Relaxed point defects in CsNaSiAs2 (Fddd)

Each is one defect in a periodic cell, named by the atoms that it adds and removes. Nearby atoms may have rearranged, and its site needn't be the most stable one. Unless it was free, the lattice is the bulk crystal's, which may come from another functional.

One interstitial As atom (As33Cs16Na16Si16, charge +2, atomic moments summing to 0.5 μB), loosely relaxed in r2SCAN:
81
Lattice="9.0236 9.0082 0 4.5118 -13.5123 0 0 -4.5041 -14.7815" pbc="T T T"
Na 10.119 -7.807 -14.757
Na 12.362 -5.585 -14.756
Si 5.625 -16.866 -14.712
Si 7.825 -14.579 -14.706
Si 10.049 -12.364 -14.697
Na 5.579 -3.298 -14.68
Na 7.808 -1.049 -14.68
Si 7.974 3.411 -14.66
As 5.297 -9.843 -13.52
As 9.799 -5.261 -13.456
As 10.426 -1.353 -13.531
As 5.857 -14.916 -13.383
As 5.901 -5.916 -13.45
As 0.899 -5.334 -13.36
As 10.344 -10.349 -13.314
As 5.217 -0.708 -13.254
Cs 7.953 -7.92 -11.168
Cs 3.614 -7.797 -11.174
As 5.653 1.911 -11.216
Cs 3.098 -12.374 -11.13
Cs 12.382 -7.878 -11.067
Cs 3.439 -3.386 -11.071
Cs 6.965 -12.538 -11.033
Cs 7.756 -3.484 -11.031
Cs 8.827 0.909 -11.018
As 9.917 -10.47 -9.011
As 6.056 -0.869 -8.957
As 5.832 -9.868 -8.859
As 5.318 -14.993 -8.684
As 5.397 -5.907 -8.746
As 1.506 -5.383 -8.73
As 10.463 -5.4 -8.68
As 9.951 -1.524 -8.728
Si 7.804 -10.179 -7.606
Si 5.722 1.04 -7.608
Na 10.168 -7.964 -7.463
Si 5.647 -7.903 -7.471
Na 3.442 -1.165 -7.529
Si 7.949 -1.175 -7.478
Na 7.957 3.31 -7.546
Na 7.912 -5.666 -7.36
Si 3.449 -5.638 -7.382
Si 1.154 -3.443 -7.376
Na 5.683 -3.365 -7.405
Na 5.613 -12.435 -7.348
Na 3.406 -10.194 -7.312
Si 12.402 -5.711 -7.33
Si 10.189 -3.445 -7.339
Na 10.232 1.066 -7.344
As 3.805 1.444 -6.277
As 7.616 -8.315 -6.179
As 7.581 0.794 -6.173
As 3.135 -3.668 -6.054
As 8.176 5.788 -6.053
As 3.767 -7.601 -6.042
As 12.119 -3.754 -5.96
As 8.211 -3.068 -6.041
Cs 9.992 -5.69 -3.778
Cs 1.121 -1.149 -3.769
Cs 10.085 3.356 -3.764
Cs 5.511 -10.076 -3.68
Cs 5.679 -5.549 -3.721
Cs 5.572 -1.117 -3.697
Cs 5.718 3.331 -3.713
Cs 10.156 -1.155 -3.575
As 3.033 -7.575 -1.418
As 3.668 -3.635 -1.424
As 8.183 -8.168 -1.33
As 12.689 -3.699 -1.256
As 7.597 -3.052 -1.349
As 8.091 0.916 -1.333
As 3.044 1.502 -1.298
As 7.461 6.041 -1.239
Na 5.572 -7.875 -0.073
Si 3.353 -5.602 -0.098
Na 1.115 -3.339 -0.109
Na 3.381 -1.103 -0.063
Na 7.825 -5.605 -0.011
Si 5.609 -3.358 -0.041
Si 7.847 -1.072 -0.014
Si 10.098 1.183 -0.048

One interstitial As atom (As33Cs16Na16Si16, charge -2, atomic moments summing to 0.4 μB), relaxed in r2SCAN:
81
Lattice="9.0236 9.0082 0 4.5118 -13.5123 0 0 -4.5041 -14.7815" pbc="T T T"
Na 10.109 -7.82 -14.673
Si 7.894 -5.623 -14.687
Si 1.131 -3.374 -14.744
Na 3.464 -5.687 -14.625
Na 12.348 -5.581 -14.643
Na 5.678 -3.43 -14.618
As 5.3 -9.9 -13.619
As 10.471 -1.333 -13.616
As 10.44 -10.454 -13.494
As 5.35 -0.774 -13.497
As 5.988 -14.942 -13.395
As 0.791 -5.325 -13.405
As 9.76 -5.264 -13.15
As 6.084 -5.977 -13.078
Cs 7.841 -8.937 -11.409
Cs 7.918 -2.342 -11.428
As 7.95 -5.645 -11.255
Cs 3.408 -12.256 -11.218
Cs 3.345 -7.962 -11.237
Cs 12.226 -7.679 -11.098
Cs 3.539 -3.551 -11.038
Cs 7.826 -12.772 -10.871
Cs 7.961 1.492 -10.9
As 5.115 -6.005 -8.795
As 10.694 -5.267 -8.788
As 9.843 -10.455 -8.699
As 1.348 -5.349 -8.652
As 9.907 -1.395 -8.665
As 5.946 -0.83 -8.704
As 5.42 -14.943 -8.645
As 5.873 -9.898 -8.648
Na 7.904 -5.623 -8.244
Na 10.171 -7.794 -7.507
Na 5.625 -3.492 -7.475
Si 7.874 -10.094 -7.363
Si 5.578 -7.865 -7.397
Si 10.217 -3.41 -7.389
Si 7.914 -1.184 -7.365
Na 5.642 -12.402 -7.272
Na 3.379 -10.145 -7.261
Si 3.309 -5.688 -7.309
Si 12.489 -5.592 -7.294
Si 1.13 -3.39 -7.314
Si 5.642 1.114 -7.336
Na 10.154 1.107 -7.287
Na 7.855 3.381 -7.276
Na 3.436 -1.15 -7.25
As 7.627 -8.044 -6.171
As 8.17 -3.22 -6.156
As 3.087 -3.699 -5.983
As 7.581 0.762 -5.983
As 3.702 1.47 -5.981
As 8.193 5.927 -5.973
As 3.684 -7.611 -5.921
As 12.108 -3.669 -5.902
Cs 9.928 -5.724 -3.88
Cs 5.724 -5.516 -3.76
Cs 5.657 -10.077 -3.719
Cs 5.823 3.31 -3.655
Cs 10.163 3.284 -3.694
Cs 10.148 -1.238 -3.615
Cs 1.142 -1.142 -3.622
Cs 5.518 -1.09 -3.535
As 8.205 -8.238 -1.46
As 3.134 -7.636 -1.455
As 3.608 -3.646 -1.497
As 7.56 6.018 -1.473
As 7.624 -3.047 -1.36
As 8.145 0.82 -1.356
As 12.698 -3.594 -1.302
As 3.109 1.359 -1.299
Si 3.377 -5.626 -0.205
Na 7.88 -5.649 -0.176
Na 7.905 3.432 -0.168
Na 5.652 -7.934 -0.101
Si 10.146 -7.864 -0.094
Na 1.099 -3.31 -0.119
Si 5.605 -3.319 -0.059
Si 10.16 1.1 -0.06
Si 12.392 -5.593 -0.035
Si 3.398 3.364 -0.03

One interstitial Cs atom (As32Cs17Na16Si16, charge +1), relaxed in r2SCAN:
81
Lattice="9.0236 9.0082 0 4.5118 -13.5123 0 0 -4.5041 -14.7815" pbc="T T T"
Na 5.646 -3.357 -14.779
Na 3.4 -14.63 -14.71
As 10.561 -10.347 -13.64
As 5.265 -9.887 -13.643
As 5.898 -5.978 -13.489
As 0.861 -5.327 -13.511
As 10.446 -1.407 -13.501
As 5.396 -0.733 -13.481
As 6.015 -14.943 -13.431
As 9.808 -5.311 -13.431
Cs 7.915 -10.214 -11.623
Cs 3.438 -3.891 -11.324
Cs 7.852 -2.901 -11.32
Cs 3.392 -12.412 -11.102
Cs 3.366 -8.053 -11.074
Cs 12.407 -7.849 -11.117
Cs 7.922 1.288 -11.065
Cs 7.936 -6.804 -10.678
Cs 3.366 -0.049 -10.64
As 9.856 -10.502 -8.762
As 5.95 -9.785 -8.773
As 5.295 -5.88 -8.678
As 1.419 -5.343 -8.705
As 9.862 -1.431 -8.696
As 5.996 -0.895 -8.653
As 5.314 -14.972 -8.633
As 10.48 -5.309 -8.639
Na 5.637 -12.369 -7.394
Na 3.4 -10.131 -7.385
Si 7.9 -10.138 -7.421
Si 5.633 -7.862 -7.374
Na 10.159 -7.913 -7.399
Si 5.655 1.092 -7.358
Na 10.156 1.117 -7.352
Na 7.888 3.355 -7.384
Si 3.349 -5.639 -7.327
Si 12.408 -5.638 -7.285
Si 1.1 -3.42 -7.316
Na 5.644 -3.39 -7.286
Si 10.184 -3.355 -7.311
Si 7.938 -1.14 -7.308
Na 7.905 -5.581 -7.244
Na 3.374 -1.188 -7.211
As 7.599 -8.195 -6.059
As 3.681 1.432 -6.052
As 3.693 -7.607 -6.008
As 12.153 -3.647 -5.976
As 7.598 0.832 -5.994
As 8.158 5.884 -5.977
As 3.041 -3.726 -5.945
As 8.245 -3.057 -5.933
Cs 10.099 -5.646 -3.771
Cs 5.576 -10.17 -3.729
Cs 5.692 -5.642 -3.713
Cs 1.178 -1.145 -3.705
Cs 5.539 -1.063 -3.676
Cs 10.276 -1.089 -3.678
Cs 5.751 3.36 -3.733
Cs 10.02 3.362 -3.669
As 3.646 -3.669 -1.489
As 7.654 5.949 -1.49
As 8.246 -8.198 -1.448
As 3.043 -7.641 -1.41
As 12.779 -3.59 -1.419
As 7.568 -3.03 -1.445
As 8.164 0.825 -1.369
As 3.14 1.462 -1.386
Na 7.911 -5.611 -0.309
Si 3.32 -5.638 -0.156
Si 7.988 7.922 -0.162
Na 5.656 -7.931 -0.108
Si 10.21 -7.835 -0.12
Na 1.136 -3.369 -0.052
Si 5.603 -3.388 -0.119
Na 10.162 -3.304 -0.119
Na 3.385 -1.138 -0.134
Na 7.911 3.419 -0.106
Si 7.864 -1.128 -0.03
Si 10.122 1.121 -0.033
Si 1.187 1.155 -0.044
Si 3.442 3.409 -0.037

One interstitial Na atom (As32Cs16Na17Si16, charge +1), relaxed in r2SCAN:
81
Lattice="9.0236 9.0082 0 4.5118 -13.5123 0 0 -4.5041 -14.7815" pbc="T T T"
Si 3.355 -10.107 -14.774
Si 5.647 -7.882 -14.762
Si 7.938 -5.658 -14.768
Si 3.386 -1.125 -14.751
Na 5.613 -12.368 -14.686
Na 7.852 -10.097 -14.736
Na 3.441 -5.667 -14.727
Na 5.666 -3.405 -14.681
As 10.446 -10.37 -13.499
As 0.839 -5.404 -13.499
As 9.916 -5.34 -13.46
As 10.402 -1.415 -13.464
As 5.949 -14.979 -13.405
As 5.336 -0.796 -13.404
As 5.263 -9.777 -13.341
As 6.03 -5.993 -13.332
Cs 3.407 -12.397 -11.115
Cs 2.455 -7.872 -11.121
Na 5.642 -7.89 -11.099
Cs 8.831 -7.883 -11.122
Cs 12.723 -7.877 -11.097
Cs 7.873 -3.364 -11.129
Cs 7.586 1.125 -11.096
Cs 7.734 -12.404 -11.047
Cs 3.55 -3.347 -11.037
As 6.021 -9.784 -8.859
As 5.256 -5.991 -8.858
As 9.807 -1.415 -8.752
As 5.391 -14.891 -8.696
As 9.895 -10.438 -8.74
As 10.493 -5.35 -8.746
As 1.379 -5.318 -8.748
As 5.888 -0.865 -8.695
Na 3.4 -10.112 -7.524
Na 7.879 -5.66 -7.526
Na 5.665 -12.323 -7.404
Si 7.932 -10.1 -7.424
Si 5.637 -7.888 -7.442
Si 3.34 -5.665 -7.431
Si 12.44 -5.603 -7.377
Si 1.131 -3.362 -7.378
Na 5.61 -3.442 -7.419
Si 10.15 -3.381 -7.423
Si 7.862 -1.152 -7.381
Si 5.639 1.117 -7.375
Na 10.185 -7.873 -7.301
Na 3.383 -1.121 -7.296
Na 10.113 1.113 -7.34
Na 7.895 3.387 -7.333
As 7.571 -8.169 -6.064
As 3.694 -7.603 -6.079
As 12.119 -3.619 -6.082
As 8.176 -3.14 -6.087
As 3.078 -3.737 -6.044
As 7.572 0.798 -6.013
As 3.694 1.489 -6.034
As 8.228 5.966 -6.004
Cs 10.089 -5.613 -3.765
Cs 10.192 -1.114 -3.782
Cs 5.589 -10.137 -3.657
Cs 5.742 -5.672 -3.718
Cs 5.54 -1.165 -3.732
Cs 1.249 -1.1 -3.707
Cs 10.057 3.372 -3.683
Cs 5.683 3.337 -3.579
As 3.728 -3.687 -1.375
As 12.761 -3.682 -1.401
As 7.568 -3.066 -1.371
As 7.541 5.932 -1.4
As 8.137 -8.158 -1.302
As 3.102 -7.557 -1.344
As 8.186 0.799 -1.337
As 3.138 1.404 -1.303
Na 10.182 -3.364 -0.156
Na 10.132 5.614 -0.157
Si 12.41 -5.633 -0.064
Na 3.426 -10.143 -0.036
Si 10.123 -7.858 -0.004
Si 1.154 1.094 -0.003
Si 10.158 1.125 -0.021
Na 7.862 3.387 -0.019

One interstitial Si atom (As32Cs16Na16Si17, charge +4), loosely relaxed in r2SCAN:
81
Lattice="9.0236 9.0082 0 4.5118 -13.5123 0 0 -4.5041 -14.7815" pbc="T T T"
Si 3.384 -1.169 -14.771
Na 5.611 -12.381 -14.551
Na 7.87 -10.118 -14.643
Na 3.434 -5.724 -14.565
Si 3.256 -10.102 -14.484
Si 5.653 -7.923 -14.529
Si 8.063 -5.735 -14.481
Na 5.677 -3.476 -14.509
Si 10.161 -3.411 -14.542
As 10.468 -10.403 -13.555
As 0.803 -5.428 -13.562
As 5.942 -15.028 -13.463
As 5.326 -0.816 -13.443
As 10.049 -5.42 -13.245
As 10.295 -1.412 -13.234
As 5.269 -9.69 -12.954
As 6.038 -6.198 -12.894
Cs 12.738 -7.873 -11.191
Cs 7.548 1.055 -11.187
Cs 3.42 -12.467 -11.065
Cs 7.832 -12.45 -11.08
Cs 8.973 -7.958 -11.113
Si 5.568 -7.928 -11.055
Cs 2.257 -7.809 -11.1
Cs 7.9 -3.365 -11.05
Cs 3.469 -3.223 -11.004
As 6.035 -9.581 -9.185
As 5.217 -6.094 -9.144
As 5.403 -14.859 -8.774
As 10.005 -10.414 -8.833
As 1.277 -5.319 -8.834
As 10.503 -5.332 -8.725
As 9.756 -1.389 -8.719
As 5.867 -0.87 -8.731
Na 3.378 -10.033 -7.694
Na 5.677 -12.252 -7.593
Si 8.037 -10.048 -7.592
Si 5.629 -7.849 -7.559
Si 3.253 -5.689 -7.597
Na 7.889 -5.681 -7.637
Na 5.606 -3.465 -7.537
Si 1.122 -3.341 -7.485
Si 5.64 1.13 -7.462
Si 12.481 -5.545 -7.421
Si 10.144 -3.358 -7.432
Si 7.808 -1.166 -7.375
Na 10.239 -7.849 -7.335
Na 3.375 -1.101 -7.309
Na 10.047 1.131 -7.341
Na 7.891 3.403 -7.281
As 7.523 -8.193 -6.209
As 3.728 -7.555 -6.203
As 3.096 -3.785 -6.204
As 12.193 -3.508 -6.187
As 3.658 1.576 -6.197
As 8.122 -3.197 -6.129
As 8.286 6.018 -6.05
As 7.497 0.792 -6.007
Cs 10.196 -1.157 -3.853
Cs 10.236 -5.607 -3.846
Cs 5.817 -5.703 -3.687
Cs 5.553 -1.184 -3.655
Cs 1.281 -1.078 -3.694
Cs 10.072 3.412 -3.665
Cs 5.671 -10.221 -3.621
Cs 5.614 3.338 -3.528
As 12.76 -3.701 -1.467
As 7.542 5.867 -1.454
As 8.073 -8.147 -1.27
As 3.225 1.297 -1.263
As 3.068 -7.487 -1.097
As 3.79 -3.786 -1.132
As 7.505 -3.03 -1.132
As 8.22 0.665 -1.084
Na 10.231 -3.392 -0.153
Na 3.439 -10.19 -0.062
Si 12.403 -5.67 -0.144
Si 1.161 1.046 -0.056
Na 10.082 5.569 -0.12
Si 10.118 -7.88 -0.043
Na 7.847 3.36 -0.009

One interstitial Si atom (As32Cs16Na16Si17, charge +2), loosely relaxed in r2SCAN:
81
Lattice="9.0236 9.0082 0 4.5118 -13.5123 0 0 -4.5041 -14.7815" pbc="T T T"
Si 5.771 -8.078 -14.719
Na 7.927 -1.235 -14.725
Si 3.362 -10.251 -14.634
Si 10.2 -3.488 -14.592
Na 3.485 -5.868 -14.488
Si 8.039 -5.842 -14.539
Na 5.705 -3.605 -14.46
As 10.474 -10.517 -13.559
As 6.003 -15.094 -13.474
As 0.821 -5.488 -13.486
As 5.54 -10.075 -13.369
As 5.372 -0.914 -13.419
As 10.031 -5.477 -13.271
As 10.463 -1.487 -13.274
As 6.075 -6.401 -13.006
Si 5.301 -8.503 -11.532
Cs 7.864 -12.343 -11.168
Cs 3.49 -12.509 -11.104
Cs 12.664 -7.903 -11.109
Cs 7.583 1.006 -11.147
Cs 8.797 -7.808 -10.971
Cs 7.896 -3.398 -11.028
Cs 3.444 -3.116 -10.853
Cs 2.267 -7.549 -10.795
As 5.941 -9.521 -9.32
As 5.158 -5.696 -8.985
As 9.969 -10.346 -8.855
As 5.312 -14.783 -8.684
As 10.42 -5.197 -8.685
As 9.685 -1.28 -8.711
As 5.815 -0.783 -8.681
As 1.229 -5.144 -8.643
Na 3.331 -9.95 -7.726
Si 7.944 -9.988 -7.679
Si 5.531 -7.665 -7.745
Na 5.626 -12.14 -7.608
Si 3.281 -5.48 -7.472
Na 7.789 -5.492 -7.544
Si 12.384 -5.43 -7.357
Si 10.094 -3.217 -7.382
Si 5.589 1.226 -7.436
Na 10.126 -7.749 -7.319
Na 5.554 -3.303 -7.336
Si 1.046 -3.206 -7.299
Si 7.769 -1.051 -7.329
Na 3.307 -0.996 -7.271
Na 10 1.246 -7.26
Na 7.806 3.522 -7.22
As 7.388 -8.129 -6.349
As 3.684 -7.495 -6.262
As 3.606 1.687 -6.2
As 12.149 -3.379 -6.149
As 3.022 -3.611 -5.992
As 8.13 -3.022 -6.011
As 7.442 0.899 -5.966
As 8.141 6.144 -5.957
Cs 5.771 -5.688 -3.834
Cs 10.307 -5.539 -3.766
Cs 5.737 -10.276 -3.693
Cs 10.28 -1.103 -3.748
Cs 10.09 3.4 -3.65
Cs 1.335 -1.174 -3.638
Cs 5.587 -1.211 -3.65
Cs 5.776 3.204 -3.56
As 8.227 -8.353 -1.396
As 12.795 -3.781 -1.419
As 7.635 5.777 -1.421
As 7.631 -3.123 -1.289
As 3.075 -7.64 -1.233
As 3.817 -3.86 -1.227
As 3.26 1.159 -1.249
As 8.22 0.62 -1.091
Na 5.702 -8.076 -0.055
Na 8.008 -5.763 -0.148
Na 10.268 -3.463 -0.061
Si 5.677 5.502 -0.059
Si 7.931 7.754 -0.101
Na 3.46 -10.27 -0.01
Si 1.202 0.958 -0.022
Si 3.46 3.208 -0.011
Na 10.174 5.498 -0.041

One interstitial Si atom (As32Cs16Na16Si17, charge +3, atomic moments summing to 0.5 μB), loosely relaxed in r2SCAN:
81
Lattice="9.0236 9.0082 0 4.5118 -13.5123 0 0 -4.5041 -14.7815" pbc="T T T"
Si 3.389 -1.174 -14.773
Na 7.868 -10.144 -14.673
Na 5.615 -12.394 -14.597
Si 5.663 -7.947 -14.56
Na 3.438 -5.733 -14.561
Si 10.158 -3.412 -14.593
Si 3.291 -10.119 -14.537
Si 8.026 -5.736 -14.517
Na 5.677 -3.481 -14.516
As 10.463 -10.413 -13.554
As 5.947 -15.029 -13.455
As 0.799 -5.429 -13.546
As 5.328 -0.819 -13.437
As 10.022 -5.411 -13.28
As 10.32 -1.418 -13.283
As 5.3 -9.775 -13.056
As 6.042 -6.194 -12.94
Cs 12.721 -7.868 -11.169
Cs 7.53 1.054 -11.172
Cs 3.408 -12.453 -11.08
Cs 7.811 -12.447 -11.082
Si 5.485 -7.951 -11.074
Cs 8.938 -7.954 -11.119
Cs 2.24 -7.805 -11.098
Cs 7.901 -3.379 -11.052
Cs 3.481 -3.245 -10.997
As 6.042 -9.591 -9.159
As 5.249 -6.008 -9.053
As 5.403 -14.867 -8.755
As 9.978 -10.42 -8.814
As 1.308 -5.304 -8.796
As 10.5 -5.327 -8.729
As 9.763 -1.383 -8.727
As 5.872 -0.862 -8.708
Na 3.391 -10.03 -7.691
Na 5.683 -12.254 -7.585
Si 8.006 -10.048 -7.568
Si 5.639 -7.829 -7.552
Si 3.294 -5.662 -7.551
Na 7.887 -5.653 -7.601
Na 5.609 -3.444 -7.478
Si 12.474 -5.549 -7.415
Si 1.128 -3.337 -7.442
Si 10.152 -3.35 -7.432
Si 7.824 -1.151 -7.366
Si 5.635 1.134 -7.431
Na 10.221 -7.851 -7.337
Na 3.376 -1.098 -7.3
Na 10.062 1.141 -7.338
Na 7.89 3.409 -7.293
As 7.529 -8.179 -6.188
As 3.729 -7.566 -6.19
As 12.197 -3.509 -6.186
As 3.652 1.57 -6.162
As 3.093 -3.761 -6.139
As 8.15 -3.167 -6.105
As 7.513 0.807 -5.997
As 8.265 6.016 -6.038
Cs 10.233 -5.603 -3.849
Cs 10.206 -1.13 -3.84
Cs 5.791 -5.7 -3.692
Cs 5.562 -1.187 -3.656
Cs 1.28 -1.083 -3.707
Cs 10.065 3.394 -3.681
Cs 5.668 -10.214 -3.629
Cs 5.638 3.307 -3.524
As 12.76 -3.704 -1.462
As 7.544 5.872 -1.457
As 8.092 -8.172 -1.298
As 3.215 1.292 -1.26
As 3.067 -7.512 -1.156
As 3.788 -3.77 -1.164
As 7.519 -3.052 -1.164
As 8.202 0.676 -1.121
Na 3.433 -10.188 -0.057
Si 12.403 -5.672 -0.137
Na 10.222 -3.392 -0.147
Na 10.097 5.574 -0.134
Si 10.121 -7.89 -0.049
Si 1.156 1.044 -0.046
Na 7.851 3.359 -0.01

One interstitial Si atom (As32Cs16Na16Si17, charge +1, atomic moments summing to 0.4 μB), relaxed in r2SCAN:
81
Lattice="9.0236 9.0082 0 4.5118 -13.5123 0 0 -4.5041 -14.7815" pbc="T T T"
Na 5.687 -12.517 -14.776
Si 3.371 -10.228 -14.691
Si 5.769 -7.972 -14.685
Si 7.986 -5.746 -14.725
Na 5.713 -3.53 -14.66
Si 10.199 -3.459 -14.75
Na 3.502 -5.765 -14.606
As 5.993 -15.064 -13.459
As 10.508 -10.499 -13.497
As 0.853 -5.452 -13.505
As 9.972 -5.41 -13.415
As 10.442 -1.497 -13.378
As 5.379 -0.901 -13.428
As 5.474 -10.013 -13.335
As 6.11 -6.112 -13.239
Si 5.537 -8.697 -11.288
Cs 3.445 -12.418 -11.066
Cs 7.87 -12.312 -11.141
Cs 12.624 -7.894 -11.12
Cs 7.866 -3.398 -11.117
Cs 7.678 1.039 -11.079
Cs 8.726 -7.663 -10.97
Cs 2.443 -7.568 -10.949
Cs 3.5 -3.171 -10.912
As 5.88 -9.753 -9.044
As 5.185 -5.801 -8.92
As 9.916 -10.346 -8.807
As 5.304 -14.819 -8.689
As 1.276 -5.179 -8.688
As 10.417 -5.234 -8.683
As 9.705 -1.33 -8.745
As 5.82 -0.788 -8.682
Na 3.305 -10.025 -7.608
Si 7.916 -10.044 -7.567
Si 5.526 -7.761 -7.629
Na 7.784 -5.533 -7.49
Na 5.603 -12.246 -7.438
Si 3.295 -5.533 -7.448
Na 5.561 -3.333 -7.351
Si 10.082 -3.262 -7.381
Si 7.788 -1.064 -7.354
Si 5.593 1.214 -7.409
Na 10.118 -7.782 -7.291
Si 12.374 -5.491 -7.345
Si 1.055 -3.248 -7.318
Na 3.313 -1.024 -7.271
Na 10.025 1.22 -7.348
Na 7.819 3.504 -7.27
As 7.416 -8.149 -6.247
As 3.648 -7.531 -6.189
As 12.085 -3.488 -6.077
As 3.638 1.616 -6.104
As 3.023 -3.638 -6.003
As 8.123 -3.027 -6.021
As 7.492 0.896 -6.001
As 8.154 6.088 -5.95
Cs 10.302 -1.133 -3.757
Cs 5.675 -10.221 -3.673
Cs 5.734 -5.698 -3.749
Cs 10.19 -5.604 -3.721
Cs 5.643 -1.199 -3.655
Cs 10.078 3.317 -3.691
Cs 1.321 -1.228 -3.588
Cs 5.758 3.211 -3.542
As 8.217 -8.277 -1.351
As 12.773 -3.76 -1.414
As 7.624 5.82 -1.409
As 3.128 -7.62 -1.318
As 7.644 -3.169 -1.324
As 8.25 0.71 -1.316
As 3.199 1.266 -1.32
As 3.824 -3.806 -1.228
Na 1.159 -3.484 -0.059
Na 10.234 -3.447 -0.054
Si 7.936 7.786 -0.079
Na 3.451 -10.229 -0.041
Na 7.981 -5.719 -0.002
Si 1.187 1.007 -0.038
Si 3.442 3.261 -0.008
Na 7.923 3.288 -0.004
Si 5.681 5.541 -0.027

As in place of one Cs atom (As33Cs15Na16Si16, charge +2), relaxed in r2SCAN:
80
Lattice="9.0236 9.0082 0 4.5118 -13.5123 0 0 -4.5041 -14.7815" pbc="T T T"
Na 5.667 -3.37 -14.767
Na 7.893 -10.11 -14.728
Si 12.382 -10.073 -14.67
Na 1.119 -7.819 -14.739
Na 3.376 -5.56 -14.665
Si 5.657 1.164 -14.704
Na 5.667 -12.361 -14.643
Na 12.377 -5.617 -14.589
Si 1.113 -3.366 -14.649
Si 3.532 -1.085 -14.646
As 5.965 -5.929 -13.502
As 10.421 -1.397 -13.491
As 5.318 -9.782 -13.439
As 9.786 -5.296 -13.429
As 5.481 -0.813 -13.368
As 10.427 -10.41 -13.341
As 0.787 -5.261 -13.256
As 5.941 -14.91 -13.203
Cs 3.387 -7.543 -11.223
Cs 3.388 -12.234 -11.071
Cs 7.785 -7.919 -11.088
Cs 7.51 -3.412 -11.1
As 1.67 -2.689 -11.121
Cs 8.095 1.052 -11.142
Cs 8.008 -12.507 -10.985
Cs 11.792 -8.001 -11.035
As 5.469 -15.044 -9.035
As 1.601 -5.411 -8.871
As 10.364 -5.393 -8.824
As 9.89 -1.451 -8.827
As 6.077 -0.805 -8.756
As 9.898 -10.445 -8.656
As 6.003 -9.893 -8.678
As 5.461 -6.008 -8.699
Si 12.319 -5.656 -7.571
Si 1.302 -3.485 -7.571
Na 3.504 -1.228 -7.621
Na 5.698 -12.481 -7.49
Na 5.728 -3.398 -7.49
Si 10.182 -3.393 -7.488
Na 10.248 1.097 -7.458
Na 8.033 3.346 -7.517
Na 3.426 -10.152 -7.444
Si 3.488 -5.692 -7.42
Si 7.995 -1.118 -7.402
Si 5.729 1.093 -7.367
Si 7.934 -10.2 -7.324
Si 5.703 -7.939 -7.331
Na 10.177 -7.922 -7.289
Na 7.922 -5.69 -7.278
As 8.395 5.978 -6.269
As 12.167 -3.77 -6.184
As 3.154 -3.688 -6.122
As 8.296 -3.091 -6.067
As 3.707 1.278 -6.079
As 3.724 -7.621 -6.021
As 7.715 0.845 -6.048
As 7.639 -8.259 -5.944
Cs 5.61 -1.175 -3.78
Cs 5.515 -10.17 -3.72
Cs 10.056 -5.567 -3.675
Cs 1.264 -1.142 -3.69
Cs 10.271 -1.08 -3.702
Cs 5.672 3.335 -3.717
Cs 10.179 3.333 -3.695
Cs 5.693 -5.681 -3.625
As 7.613 -3.104 -1.41
As 8.207 0.832 -1.412
As 8.205 -8.191 -1.252
As 3.149 -7.628 -1.292
As 3.639 -3.624 -1.345
As 7.591 6.041 -1.297
As 12.739 -3.628 -1.247
As 3.014 1.539 -1.222
Si 5.641 -3.362 -0.052
Si 7.896 -1.13 -0.073
Na 7.919 3.404 -0.113
Si 3.379 -5.61 -0.013
Na 10.118 -3.362 0
Si 10.145 1.129 -0.022

As in place of one Cs atom (As33Cs15Na16Si16, charge -2), loosely relaxed in r2SCAN:
80
Lattice="9.0236 9.0082 0 4.5118 -13.5123 0 0 -4.5041 -14.7815" pbc="T T T"
Si 10.157 -3.383 -14.766
Na 7.901 -10.14 -14.736
Na 3.446 -5.485 -14.654
Na 3.44 -14.723 -14.569
Na 5.752 -12.421 -14.594
Na 5.501 -3.397 -14.56
As 0.778 -5.341 -13.69
As 10.513 -10.421 -13.582
As 5.344 -0.713 -13.606
As 6.048 -6.033 -13.452
As 10.41 -1.351 -13.541
As 6.209 -15.176 -13.42
As 5.308 -9.809 -13.37
As 9.825 -5.287 -13.366
As 3.158 -3.12 -12.21
Cs 3.27 -6.959 -11.33
Cs 7.93 1.034 -11.217
Cs 8.084 -8.055 -11.116
Cs 6.999 -3.353 -11.139
Cs 3.219 -12.138 -11.004
Cs 12.989 -7.949 -11.011
Cs 7.832 -13.091 -10.835
As 9.843 -10.496 -8.726
As 5.986 -9.838 -8.682
As 10.497 -5.337 -8.664
As 9.761 -1.482 -8.745
As 5.342 -5.952 -8.607
As 1.424 -5.344 -8.582
As 5.978 -0.816 -8.645
As 5.349 -14.886 -8.536
Na 3.364 -10.121 -7.479
Na 10.17 -7.909 -7.407
Na 7.92 -5.633 -7.374
Na 10.133 1.08 -7.36
Na 5.654 -12.348 -7.256
Si 7.923 -10.152 -7.332
Si 5.661 -7.913 -7.304
Si 3.382 -5.651 -7.273
Si 12.402 -5.62 -7.253
Si 1.122 -3.379 -7.262
Na 5.612 -3.387 -7.334
Si 10.14 -3.385 -7.34
Na 3.415 -1.164 -7.311
Si 7.897 -1.139 -7.297
Si 5.662 1.122 -7.307
Na 7.877 3.348 -7.33
As 7.64 -8.187 -5.982
As 3.671 -7.643 -5.964
As 12.093 -3.614 -5.973
As 8.193 -3.093 -5.959
As 3.72 1.421 -5.958
As 3.085 -3.694 -5.913
As 7.605 0.809 -5.928
As 8.162 5.889 -5.947
Cs 5.499 -10.051 -3.698
Cs 5.749 -5.666 -3.664
Cs 10.028 -5.597 -3.735
Cs 1.178 -1.129 -3.698
Cs 5.711 3.394 -3.657
Cs 10.245 -1.167 -3.618
Cs 5.536 -1.099 -3.596
Cs 10.15 3.272 -3.626
As 3.131 1.432 -1.605
As 7.583 5.961 -1.603
As 8.123 -8.08 -1.519
As 12.656 -3.561 -1.534
As 3.728 -3.679 -1.362
As 7.647 -3.114 -1.404
As 8.189 0.822 -1.334
As 3.192 -7.69 -1.228
Si 12.377 -5.587 -0.255
Si 10.142 -7.806 -0.216
Na 1.109 -3.348 -0.191
Si 1.166 1.073 -0.233
Si 3.474 3.391 -0.217
Na 7.864 3.422 -0.123
Si 3.411 -5.631 -0.001
Si 5.691 -3.424 -0.024
Na 10.179 -3.344 -0.006
Si 7.942 -1.158 -0.023
